Relaxed surfaces of Sb2O3F4 (C2/c)

Miller indices refer to the conventional cell with roughly a = 17.1 Å, b = 5.1 Å, c = 5.4 Å, beta = 92.7°. A slab's termination, or an adsorbate's site, needn't be the most stable one. Unless it was free, the lattice is the bulk crystal's, which may come from another functional.

A (100) slab (16 F, 12 O and 8 Sb atoms), relaxed in r2SCAN:
36
Lattice="5.2283 0 0 0 5.4443 0 0 0 29.7758" pbc="T T F"
F 3.593 0.981 7.144
F 1.635 3.703 7.144
F 0.287 2.005 8.534
F 4.941 4.727 8.534
Sb 3.791 0.955 8.991
Sb 1.437 3.677 8.991
O 3.006 2.655 9.344
O 2.222 5.377 9.344
O 4.62 0.759 10.709
O 0.608 3.481 10.709
O 2.226 1.592 12.081
O 3.002 4.314 12.081
Sb 3.793 0.567 12.429
Sb 1.435 3.289 12.429
F 4.946 2.235 12.881
F 0.282 4.957 12.881
F 3.591 0.552 14.278
F 1.637 3.274 14.278
F 0.977 0.672 15.498
F 4.251 3.395 15.498
F 2.896 1.711 16.895
F 2.332 4.433 16.895
Sb 1.179 0.657 17.347
Sb 4.049 3.379 17.347
O 0.388 2.354 17.695
O 4.84 5.076 17.695
O 2.006 0.465 19.067
O 3.222 3.187 19.067
O 4.837 1.291 20.432
O 0.392 4.014 20.432
Sb 1.177 0.269 20.784
Sb 4.051 2.991 20.784
F 2.327 1.941 21.242
F 2.901 4.663 21.242
F 0.979 0.243 22.632
F 4.25 2.965 22.632
